Relaxed structures from a DFT study of interstitial H in amorphous In-Ga oxide (In:Ga = 2:1)

They can include metastable forms and reference structures, such as a clean host or a free molecule. Learned potentials proposed many of the starting structures, and made any amorphous part.

A periodic cell (Ga24HIn48O108, charge -1), relaxed in r2SCAN:
181
Lattice="13.1928 0 0 0 13.1928 0 0 0 13.1928" pbc="T T T"
O 12.428 8.066 0.061
O 4.558 10.501 0.099
O 3.983 2.798 0.231
O 9.297 3.247 0.153
In 11.319 12.151 0.216
In 4.692 7.161 0.372
In 8.316 9.222 0.365
Ga 0.367 1.667 0.479
O 6.622 2.639 0.632
In 0.557 9.678 0.713
In 3.228 11.978 0.696
O 9.601 0.532 0.813
Ga 10.923 7.076 0.845
In 8.074 12.313 0.776
O 6.615 8.032 0.874
O 1.764 0.302 1.179
Ga 10.717 4.159 1.234
O 5.507 5.412 1.227
In 7.5 6.105 1.277
O 12.334 0.593 1.372
Ga 5.216 3.667 1.353
O 4.621 0.308 1.459
O 1.424 2.914 1.508
O 9.64 5.76 1.652
O 7.196 10.664 1.652
O 12.148 10.812 1.718
In 8.354 2.124 1.81
O 3.833 8.277 1.842
In 5.336 9.689 1.877
O 1.857 10.841 1.862
O 1.086 7.682 2.049
O 12.198 4.953 2.2
O 9.158 8.837 2.233
In 3.045 1.617 2.348
O 10.331 2.725 2.398
O 7.378 0.264 2.493
O 11.363 7.613 2.605
In 0.414 12.427 2.56
Ga 0.367 3.839 2.705
O 4.293 11.357 2.843
O 4.328 3.221 2.929
In 10.897 9.756 3.008
Ga 5.613 12.767 3.019
Ga 11.372 1.368 3.139
O 7.348 3.14 3.349
O 7.404 6.383 3.302
In 2.666 7.795 3.529
O 1.417 5.053 3.602
In 9.581 6.471 3.647
In 12.987 6.636 3.551
O 12.846 2.424 3.661
In 7.955 9.757 3.743
O 9.424 11.215 3.745
O 5.996 8.92 3.848
O 11.939 12.895 3.778
Ga 2.752 10.944 3.868
O 4.161 6.388 3.961
O 2.129 0.873 4.104
O 4.816 0.885 4.071
Ga 5.889 7.003 4.093
Ga 5.796 2.496 4.276
O 1.044 11.434 4.316
O 6.584 11.716 4.328
O 9.807 1.338 4.431
O 9.493 4.584 4.522
In 8.395 12.896 4.457
In 3.294 4.575 4.56
Ga 8.627 2.94 4.748
O 3.234 9.4 4.758
O 9.05 8.085 4.874
O 11.775 9.618 4.859
O 1.087 7.488 5.028
O 11.441 6.429 5.115
O 7.186 1.561 5.299
O 5.233 3.938 5.251
Ga 3.429 0.425 5.417
In 0.653 1.918 5.442
In 12.427 11.585 5.414
In 5.431 10.374 5.47
O 3.611 11.772 5.512
O 2.365 3.203 5.805
O 6.303 6.892 5.908
In 10.889 4.597 6.032
In 10.802 8.237 6.143
O 7.429 9.67 6.127
Ga 7.803 7.848 6.335
O 12.466 0.397 6.401
O 12.222 3.013 6.353
In 10.494 1.141 6.514
O 9.314 2.971 6.5
O 8.882 12.826 6.585
O 4.486 1.24 6.735
Ga 0.855 7.538 6.836
H 11.276 11.451 6.847
O 1.944 0.799 6.877
In 5.536 5.091 6.895
O 3.601 6.018 6.891
In 2.573 10.541 6.976
In 6.494 0.71 7.058
O 0.588 11.099 7.239
O 4.602 9.704 7.273
Ga 3.046 2.328 7.385
O 6.357 11.826 7.355
O 9.108 7.274 7.468
In 8.407 10.994 7.538
O 12.415 8.158 7.571
O 10.12 9.64 7.689
O 0.716 5.947 7.789
O 7.237 4.697 7.941
In 4.124 7.763 7.892
O 2.087 8.602 7.86
O 4.205 3.713 8.06
O 10.968 4.79 8.096
In 0.479 13.045 8.096
In 12.053 10.191 8.335
O 1.485 3.15 8.432
In 12.296 3.138 8.454
In 8.742 3.268 8.495
In 2.453 5.028 8.48
O 10.375 1.821 8.557
Ga 5.163 11.125 8.604
O 3.405 11.745 8.571
O 7.215 1.741 8.681
O 5.926 7.135 8.69
Ga 9.352 8.312 9.042
In 12.259 6.152 9.099
O 7.982 9.716 9.22
O 12.835 1.359 9.354
O 12.097 12.028 9.44
Ga 7.08 5.718 9.471
O 3.423 1.477 9.592
O 3.084 6.822 9.658
In 4.821 3.075 9.915
O 8.924 12.277 9.888
O 5.586 12.554 9.918
In 10.708 0.373 9.978
O 10.645 7.151 9.988
O 4.986 9.946 10.041
O 0.176 9.805 10.053
Ga 3.482 12.873 10.057
In 1.448 1.965 10.186
O 8.547 4.467 10.228
O 8.069 7.186 10.181
In 1.702 8.35 10.226
O 1.508 12.763 10.16
O 12.573 4.268 10.259
In 6.423 8.489 10.34
In 7.388 0.516 10.401
O 10.418 9.714 10.36
O 5.688 4.927 10.481
O 3.103 4.221 10.66
O 0.113 7.098 10.695
Ga 0.209 11.566 10.75
Ga 8.915 10.666 10.852
Ga 4.135 5.935 10.978
O 9.029 1.705 11.191
O 6.131 2.146 11.199
In 11.759 8.479 11.317
In 9.402 6.122 11.471
O 5.092 7.424 11.571
In 5.549 11.23 11.675
O 7.376 9.959 11.753
O 11.409 0.433 11.903
In 7.68 3.47 11.95
O 3.849 12.829 11.935
O 1.227 2.232 12.145
Ga 12.41 4.36 12.052
O 1.816 8.752 12.343
O 6.801 12.873 12.408
O 13.046 11.235 12.486
O 7.753 5.466 12.563
Ga 10.28 1.75 12.662
In 2.405 3.915 12.718
O 11.076 5.498 12.728
O 3.156 5.958 12.718
In 5.241 1.145 12.835
O 9.783 7.878 12.753
O 9.506 11.091 12.829
O 0.661 4.999 12.95
O 11.887 2.9 13.138
In 1.209 6.933 13.172

A periodic cell (Ga24HIn48O108, charge -1), relaxed in HSE06:
181
Lattice="13.1928 0 0 0 13.1928 0 0 0 13.1928" pbc="T T T"
In 1.275 6.949 0.133
O 12.443 8.056 0.085
O 4.592 10.54 0.115
O 3.982 2.835 0.182
O 9.264 3.249 0.205
In 11.267 12.185 0.15
In 8.313 9.217 0.35
In 4.746 7.125 0.405
Ga 0.393 1.657 0.488
In 0.479 9.777 0.464
O 6.602 2.624 0.661
In 3.229 11.992 0.693
O 9.563 0.529 0.791
Ga 10.932 7.042 0.847
In 8.055 12.294 0.797
O 6.654 7.999 0.877
O 1.766 0.331 1.2
O 12.329 0.584 1.321
Ga 10.714 4.096 1.277
O 5.545 5.393 1.277
In 7.534 6.08 1.279
Ga 5.188 3.658 1.35
O 4.602 0.329 1.484
O 1.414 2.926 1.507
O 9.661 5.731 1.646
O 1.762 10.849 1.622
O 12.082 10.805 1.603
O 7.178 10.634 1.652
In 8.33 2.084 1.816
O 3.863 8.252 1.845
In 5.311 9.694 1.884
O 1.152 7.518 2.148
O 12.187 4.914 2.202
O 9.189 8.835 2.183
In 3.02 1.605 2.382
O 10.314 2.654 2.421
In 0.381 12.335 2.444
O 7.363 0.227 2.518
O 11.372 7.578 2.609
Ga 0.341 3.799 2.725
O 4.223 11.372 2.831
O 4.298 3.203 2.918
In 10.905 9.757 2.953
Ga 5.587 12.761 3.043
Ga 11.377 1.308 3.154
O 7.444 6.35 3.3
O 7.377 3.075 3.399
In 9.623 6.447 3.641
In 13.011 6.608 3.576
In 2.71 7.79 3.558
O 12.834 2.375 3.672
O 1.373 4.964 3.68
In 7.96 9.723 3.677
O 9.385 11.195 3.707
O 11.953 12.816 3.713
O 6.031 8.871 3.821
O 4.168 6.345 3.966
Ga 2.807 10.982 4.001
O 4.827 0.878 4.114
Ga 5.905 6.947 4.064
O 2.152 0.918 4.162
O 1.062 11.388 4.189
Ga 5.839 2.45 4.335
O 6.53 11.671 4.338
O 9.817 1.28 4.457
In 3.297 4.514 4.509
O 9.555 4.557 4.505
In 8.371 12.846 4.487
Ga 8.699 2.907 4.734
O 3.358 9.393 4.737
O 9.072 8.089 4.829
O 11.77 9.645 4.796
O 1.118 7.493 5.029
O 11.454 6.434 5.117
O 5.227 3.903 5.252
O 7.203 1.486 5.351
In 12.481 11.577 5.377
Ga 3.424 0.451 5.466
In 0.665 1.967 5.459
In 5.429 10.276 5.465
O 3.586 11.789 5.587
O 2.379 3.226 5.839
O 6.307 6.849 5.877
In 10.916 4.599 6.03
In 10.831 8.272 6.092
O 7.416 9.631 6.142
O 12.434 0.41 6.344
Ga 7.807 7.813 6.253
O 12.277 3.065 6.385
In 10.465 1.106 6.539
O 9.331 2.963 6.496
O 8.969 12.725 6.567
O 4.471 1.247 6.787
Ga 0.883 7.554 6.831
H 11.35 11.362 6.837
O 1.926 0.844 6.908
In 5.499 5.076 6.884
O 3.615 6.04 6.954
In 6.456 0.702 7.104
In 2.595 10.591 7.123
O 0.625 11.164 7.171
O 4.617 9.732 7.309
Ga 3.033 2.366 7.423
O 9.088 7.212 7.38
O 6.428 11.833 7.423
O 12.43 8.19 7.518
In 8.429 10.939 7.526
O 10.129 9.576 7.697
O 0.723 5.989 7.819
O 2.116 8.617 7.823
In 4.119 7.786 7.929
O 7.177 4.673 7.951
In 0.425 13.089 8.043
O 4.199 3.727 8.103
O 10.963 4.821 8.076
In 12.065 10.183 8.355
O 1.493 3.177 8.48
In 12.287 3.182 8.476
In 8.708 3.262 8.479
In 2.443 5.056 8.507
O 10.357 1.829 8.558
Ga 5.212 11.147 8.64
O 3.459 11.768 8.64
O 7.267 1.697 8.682
O 5.904 7.163 8.718
Ga 9.277 8.209 8.934
In 12.212 6.202 9.057
O 12.815 1.394 9.326
O 8.078 9.681 9.253
O 12.114 12.082 9.361
Ga 7.019 5.699 9.472
O 3.428 1.519 9.649
O 3.048 6.87 9.695
O 10.55 7.193 9.935
O 0.408 9.962 9.877
O 8.932 12.293 9.942
In 10.7 0.371 9.954
In 4.766 3.127 9.986
O 5.6 12.584 9.959
O 5.066 9.972 10.066
O 1.525 12.854 10.137
Ga 3.508 12.92 10.094
In 1.424 1.934 10.189
O 8.511 4.451 10.215
O 8.027 7.144 10.164
In 1.645 8.354 10.236
O 12.514 4.334 10.252
In 7.391 0.528 10.431
In 6.432 8.476 10.378
O 10.63 9.908 10.446
O 5.642 4.963 10.511
O 13.162 7.233 10.597
O 3.071 4.29 10.68
Ga 0.237 11.625 10.659
Ga 8.985 10.651 10.847
Ga 4.097 5.984 11.01
O 8.976 1.752 11.224
O 6.111 2.164 11.208
In 9.365 6.09 11.442
In 11.596 8.402 11.386
O 5.08 7.451 11.606
O 7.415 9.952 11.741
In 5.586 11.242 11.695
O 11.358 0.485 11.873
In 7.674 3.454 11.961
O 3.854 12.846 11.961
O 1.174 2.274 12.136
Ga 12.391 4.405 12.051
O 1.784 8.707 12.327
O 12.992 11.328 12.374
O 6.792 12.886 12.443
O 7.75 5.444 12.565
Ga 10.247 1.779 12.664
In 2.376 3.934 12.714
O 11.062 5.567 12.659
O 9.792 7.875 12.728
O 3.176 5.962 12.782
In 5.232 1.155 12.852
O 0.666 5.067 12.889
O 9.48 11.096 12.857
O 11.838 2.958 13.143

A periodic cell (Ga24HIn48O108, charge -1), relaxed in r2SCAN:
181
Lattice="13.1928 0 0 0 13.1928 0 0 0 13.1928" pbc="T T T"
O 12.309 8.11 0.104
O 4.522 10.475 0.07
O 9.303 3.263 0.158
In 4.668 7.137 0.216
O 3.99 2.766 0.298
In 8.259 9.264 0.346
In 11.299 12.209 0.362
Ga 0.369 1.659 0.516
O 6.647 2.621 0.636
In 3.194 11.933 0.706
O 6.571 8.035 0.809
In 8.073 12.329 0.787
O 9.62 0.541 0.866
Ga 10.832 7.148 0.88
In 0.499 9.679 0.877
O 1.751 0.305 1.166
Ga 10.729 4.23 1.23
O 5.478 5.413 1.152
In 7.463 6.135 1.28
O 4.621 0.257 1.434
Ga 5.26 3.669 1.351
O 1.463 2.914 1.529
O 12.337 0.679 1.585
O 7.099 10.714 1.628
O 9.63 5.804 1.676
O 3.797 8.172 1.729
In 8.396 2.138 1.832
O 0.957 7.7 1.942
In 5.27 9.62 1.862
O 12.125 10.956 1.924
O 1.849 10.865 1.955
O 12.239 5.098 2.173
O 9.081 8.968 2.229
In 3.103 1.611 2.29
O 10.356 2.83 2.413
O 7.371 0.289 2.49
Ga 0.508 4.053 2.605
O 11.221 7.728 2.642
In 0.503 12.534 2.708
O 4.286 11.292 2.796
O 4.414 3.181 2.932
Ga 5.612 12.686 2.972
In 10.819 9.834 3.082
Ga 11.486 1.597 3.231
O 7.388 3.162 3.342
O 7.408 6.423 3.299
In 2.595 7.419 3.272
O 1.732 5.21 3.355
In 12.828 6.734 3.477
O 12.865 2.829 3.702
In 9.529 6.496 3.712
In 7.881 9.877 3.744
O 9.42 11.319 3.751
O 4.278 6.333 3.882
O 5.958 8.972 3.875
Ga 2.747 10.855 3.873
O 2.165 0.779 4.007
O 4.854 0.826 4.043
Ga 5.914 7.085 4.117
O 12.424 0.238 4.245
Ga 5.828 2.447 4.21
O 6.605 11.717 4.32
O 9.838 1.378 4.412
O 1.046 11.36 4.366
O 9.529 4.591 4.545
O 3.152 9.131 4.464
In 8.359 12.976 4.46
In 3.415 4.548 4.565
Ga 8.639 2.965 4.765
O 0.97 7.424 4.84
O 9.057 8.164 4.894
O 11.802 9.728 4.901
O 11.39 6.468 5.156
Ga 3.463 0.275 5.319
O 7.188 1.583 5.294
In 0.653 1.845 5.266
O 5.308 3.841 5.265
H 2.722 8.963 5.345
O 3.641 11.647 5.392
In 5.443 10.517 5.647
In 12.582 11.538 5.574
O 2.352 3.158 5.694
O 6.372 6.912 5.923
In 10.983 4.538 6
O 7.434 9.75 6.13
In 10.802 8.365 6.189
O 12.116 2.69 6.343
Ga 7.815 7.952 6.361
O 9.305 2.994 6.526
In 10.437 1.126 6.552
O 3.713 5.914 6.633
Ga 0.738 7.548 6.644
O 8.759 12.929 6.593
O 4.365 1.123 6.71
O 1.697 0.776 6.817
In 5.626 5.026 6.859
O 2.285 8.503 6.946
In 6.44 0.753 7.045
O 11.918 12.944 6.95
Ga 2.941 2.242 7.309
O 10.329 10.175 7.325
O 6.322 11.874 7.323
O 4.624 9.719 7.417
O 9.199 7.542 7.511
O 0.475 11.005 7.494
In 8.428 11.074 7.54
O 0.666 5.96 7.597
O 12.406 8.19 7.623
In 4.144 7.691 7.716
O 7.312 4.764 7.935
O 4.173 3.628 7.988
O 11.141 4.802 8.053
In 2.452 5.042 8.121
O 1.422 3.229 8.249
In 2.347 10.221 8.169
In 0.419 13.033 8.264
In 12.27 3.075 8.44
In 8.701 3.255 8.513
O 10.363 1.878 8.639
O 5.946 7.135 8.637
In 11.939 10.189 8.581
O 3.467 11.932 8.578
O 7.14 1.791 8.677
Ga 5.187 11.217 8.652
In 12.41 6.171 9.119
O 7.97 9.708 9.143
Ga 9.261 8.211 9.228
O 3.075 6.647 9.383
O 12.933 1.415 9.475
Ga 7.003 5.708 9.499
O 3.238 1.477 9.556
O 11.977 12.036 9.669
In 4.752 2.997 9.865
O 8.923 12.282 9.866
O 5.69 12.585 9.935
O 10.674 7.003 10.045
In 10.683 0.423 10.064
O 4.978 10.043 10.088
Ga 3.271 12.918 10.145
In 1.437 2.475 10.202
O 8.013 7.165 10.246
O 1.436 12.451 10.165
O 12.758 4.215 10.289
O 8.492 4.446 10.253
In 6.341 8.526 10.257
O 10.273 9.553 10.258
In 7.389 0.532 10.398
O 5.582 4.883 10.404
In 1.787 8.619 10.405
O 13.042 9.763 10.359
O 3.015 4.042 10.706
Ga 4.011 5.895 10.817
O 0.238 7.111 10.774
Ga 8.871 10.676 10.813
Ga 0.061 11.55 10.963
O 9.03 1.68 11.23
O 6.091 2.153 11.195
In 11.701 8.396 11.347
O 4.99 7.405 11.41
In 9.375 6.048 11.515
O 7.364 9.958 11.71
In 5.546 11.28 11.696
O 3.832 12.847 11.936
O 11.429 0.459 12.004
In 7.65 3.436 11.978
Ga 12.434 4.34 12.079
O 1.242 2.208 12.188
O 6.814 12.901 12.43
O 1.755 8.834 12.509
O 7.709 5.435 12.584
O 3.094 5.961 12.572
Ga 10.294 1.773 12.716
O 11.073 5.469 12.736
O 9.691 7.857 12.749
O 13.067 11.338 12.732
In 5.237 1.137 12.835
In 2.42 3.909 12.804
O 9.511 11.108 12.81
O 0.647 4.973 13.049
In 1.099 6.947 13.029
O 11.903 2.907 13.187

A periodic cell (Ga24HIn48O108, charge -1), relaxed in HSE06:
181
Lattice="13.1928 0 0 0 13.1928 0 0 0 13.1928" pbc="T T T"
O 12.296 8.109 0.085
O 4.524 10.489 0.077
O 9.297 3.253 0.181
In 4.69 7.107 0.233
O 3.989 2.776 0.289
In 11.276 12.207 0.347
In 8.255 9.265 0.35
Ga 0.37 1.67 0.517
O 6.649 2.609 0.637
In 3.204 11.942 0.714
O 6.582 8.027 0.815
In 0.482 9.682 0.848
In 8.06 12.326 0.787
O 9.606 0.535 0.862
Ga 10.823 7.149 0.876
O 1.752 0.312 1.176
Ga 10.731 4.223 1.24
O 5.507 5.398 1.16
Ga 5.266 3.656 1.344
In 7.482 6.138 1.272
O 4.612 0.272 1.439
O 1.462 2.92 1.522
O 12.335 0.676 1.559
O 7.08 10.714 1.625
O 9.642 5.8 1.696
O 3.816 8.147 1.73
In 8.397 2.126 1.836
O 0.958 7.699 1.931
In 5.262 9.614 1.856
O 1.83 10.871 1.909
O 12.111 10.957 1.907
O 12.253 5.098 2.186
O 9.081 9.001 2.225
In 3.096 1.619 2.282
O 10.361 2.815 2.42
O 7.379 0.276 2.494
Ga 0.523 4.059 2.613
O 11.214 7.748 2.629
In 0.483 12.515 2.663
O 4.277 11.295 2.777
O 4.429 3.162 2.926
Ga 5.619 12.681 2.967
In 10.807 9.852 3.079
Ga 11.502 1.597 3.232
O 1.783 5.195 3.323
O 7.416 6.426 3.286
In 2.595 7.4 3.262
O 7.412 3.127 3.363
In 12.808 6.757 3.46
O 12.885 2.824 3.698
In 9.524 6.48 3.727
In 7.868 9.882 3.724
O 9.399 11.315 3.756
O 4.28 6.339 3.909
O 5.96 8.969 3.87
Ga 2.757 10.861 3.868
O 2.204 0.824 4.026
O 4.896 0.818 4.052
Ga 5.925 7.084 4.116
O 12.447 0.236 4.211
Ga 5.85 2.439 4.222
O 1.064 11.393 4.331
O 6.604 11.709 4.319
O 9.847 1.366 4.43
O 3.107 9.128 4.433
In 3.434 4.53 4.532
In 8.359 12.969 4.473
O 9.531 4.582 4.569
Ga 8.663 2.945 4.78
O 0.965 7.378 4.831
O 9.068 8.162 4.887
O 11.786 9.771 4.896
O 11.375 6.468 5.138
Ga 3.499 0.283 5.298
O 7.196 1.57 5.325
In 0.666 1.856 5.263
O 5.304 3.831 5.267
H 2.713 8.961 5.326
O 3.664 11.653 5.373
In 12.616 11.558 5.55
O 2.347 3.195 5.695
In 5.46 10.535 5.669
O 6.409 6.889 5.911
In 10.992 4.54 6.001
O 7.432 9.744 6.13
In 10.807 8.378 6.174
O 12.118 2.694 6.34
Ga 7.829 7.949 6.347
O 9.314 2.987 6.547
In 10.436 1.119 6.566
Ga 0.752 7.559 6.636
O 8.787 12.897 6.588
O 4.352 1.127 6.713
O 3.741 5.934 6.677
O 1.674 0.817 6.835
In 5.624 5.028 6.849
O 2.296 8.524 6.927
O 11.935 12.951 6.914
In 6.417 0.751 7.057
Ga 2.93 2.27 7.29
O 10.32 10.153 7.349
O 6.32 11.878 7.331
O 4.631 9.723 7.42
O 9.204 7.556 7.506
O 0.489 11.029 7.483
In 8.428 11.055 7.522
O 0.693 6.005 7.635
O 12.417 8.224 7.572
In 4.138 7.707 7.748
O 7.278 4.737 7.95
O 4.165 3.619 8.004
O 11.188 4.808 8.034
In 2.465 5.059 8.129
In 2.34 10.222 8.176
O 1.428 3.261 8.265
In 0.406 13.049 8.256
In 12.271 3.072 8.435
In 8.678 3.233 8.518
In 11.957 10.198 8.546
O 3.469 11.915 8.615
O 7.17 1.744 8.676
O 10.366 1.872 8.652
O 5.94 7.144 8.653
Ga 5.191 11.21 8.67
In 12.421 6.152 9.135
O 7.975 9.72 9.146
Ga 9.263 8.215 9.223
O 3.08 6.653 9.4
O 12.948 1.428 9.464
Ga 6.99 5.702 9.501
O 3.229 1.475 9.608
O 11.961 12.046 9.64
In 4.716 3.011 9.893
O 8.923 12.291 9.917
O 10.68 6.995 10.045
O 5.718 12.556 9.953
In 10.659 0.415 10.068
O 4.996 10.028 10.097
In 1.436 2.483 10.201
O 8.484 4.437 10.248
O 8.016 7.158 10.233
O 1.412 12.442 10.158
Ga 3.237 12.913 10.165
O 12.73 4.218 10.295
In 6.347 8.515 10.271
O 10.256 9.535 10.281
O 13.012 9.766 10.332
In 7.38 0.528 10.418
O 5.564 4.888 10.404
In 1.759 8.626 10.392
O 3 4.049 10.72
Ga 4.014 5.911 10.83
O 0.232 7.123 10.761
Ga 8.857 10.664 10.805
Ga 0.029 11.548 10.94
O 9.006 1.692 11.247
O 6.079 2.16 11.193
In 11.703 8.39 11.331
O 5.013 7.396 11.438
In 9.371 6.05 11.508
O 7.364 9.952 11.717
In 5.544 11.272 11.7
O 3.83 12.84 11.942
O 11.398 0.459 11.994
In 7.661 3.423 11.98
Ga 12.425 4.344 12.086
O 1.221 2.229 12.184
O 6.794 12.9 12.446
O 1.725 8.831 12.489
O 7.732 5.413 12.591
O 3.101 5.961 12.585
Ga 10.283 1.772 12.725
O 11.06 5.466 12.742
O 13.014 11.32 12.702
In 5.23 1.138 12.833
In 2.413 3.913 12.801
O 9.663 7.839 12.765
O 9.494 11.108 12.839
O 0.65 4.989 13.028
In 1.104 6.952 13.034
O 11.891 2.915 13.19
